Relaxed structures: Pm-3m YZn(100) on Fm-3m LiCl(100)

1 cell of YZn(100) on 1 of LiCl(100), with [001] along [011]; the film is strained by +1.1% and +1.1% in the plane and −1.0% along its normal. The learned potential PET-MAD placed the film on the substrate, for up to three pairs of terminations. DFT then relaxed up to 6 Å on each side of the interface, with the rest of the substrate held and the rest of the film rigid, and the same atoms of each slab alone.

The interface (8 Cl, 8 Li, 4 Y and 4 Zn atoms), relaxed in r2SCAN+rVV10:
24
Lattice="3.5939 0 0 0 3.5939 0 0 0 46.08" pbc="T T F"
Cl 0.003 3.591 6.694
Li 1.8 1.8 6.87
Li 0.009 0.006 9.235
Cl 1.797 1.794 9.301
Cl 0 0 11.819
Li 1.797 1.797 11.819
Li 0 0 14.361
Cl 1.797 1.797 14.361
Cl 0 0 16.902
Li 1.797 1.797 16.902
Li 0 0 19.443
Cl 1.797 1.797 19.443
Li 1.798 1.796 21.956
Cl 0.001 3.592 21.997
Cl 1.798 1.794 24.538
Li 0.001 3.591 24.683
Y 1.798 1.792 27.347
Zn 0.002 3.589 28.966
Y 1.799 1.792 30.752
Zn 0.002 3.588 32.474
Y 1.799 1.791 34.232
Zn 0.004 3.59 35.973
Y 1.796 1.786 37.752
Zn 0.003 3.584 39.312

The strained slab of Pm-3m YZn(100) alone (4 Y and 4 Zn atoms), relaxed in r2SCAN+rVV10:
8
Lattice="3.5939 0 0 0 3.5939 0 0 0 25.6" pbc="T T F"
Y 1.804 1.782 6.841
Zn 0.007 3.579 8.436
Y 1.803 1.782 10.239
Zn 0.007 3.579 11.97
Y 1.804 1.782 13.729
Zn 0.009 3.58 15.469
Y 1.801 1.777 17.248
Zn 0.007 3.575 18.808

The interface (8 Cl, 8 Li, 4 Y and 4 Zn atoms), relaxed in r2SCAN+rVV10:
24
Lattice="3.5939 0 0 0 3.5939 0 0 0 46.08" pbc="T T F"
Cl 0.003 3.591 6.721
Li 1.8 1.8 6.897
Li 0.009 0.006 9.262
Cl 1.797 1.794 9.328
Cl 0 0 11.847
Li 1.797 1.797 11.847
Li 0 0 14.388
Cl 1.797 1.797 14.388
Cl 0 0 16.929
Li 1.797 1.797 16.929
Li 0 0 19.47
Cl 1.797 1.797 19.47
Cl 0.001 0.002 22.019
Li 1.798 1.799 21.98
Cl 1.798 1.799 24.537
Li 0.002 0.003 24.578
Zn 1.808 1.811 27.261
Y 0.01 0.013 28.972
Zn 1.808 1.811 30.78
Y 0.011 0.015 32.517
Zn 1.808 1.812 34.276
Y 0.011 0.015 36.016
Zn 1.807 1.812 37.843
Y 0.009 0.01 39.444

The strained slab of Pm-3m YZn(100) alone (4 Y and 4 Zn atoms), relaxed in r2SCAN+rVV10:
8
Lattice="3.5939 0 0 0 3.5939 0 0 0 25.6" pbc="T T F"
Zn 1.809 1.814 6.677
Y 0.012 0.017 8.326
Zn 1.81 1.816 10.128
Y 0.014 0.02 11.881
Zn 1.811 1.817 13.639
Y 0.013 0.02 15.38
Zn 1.81 1.817 17.206
Y 0.011 0.015 18.808
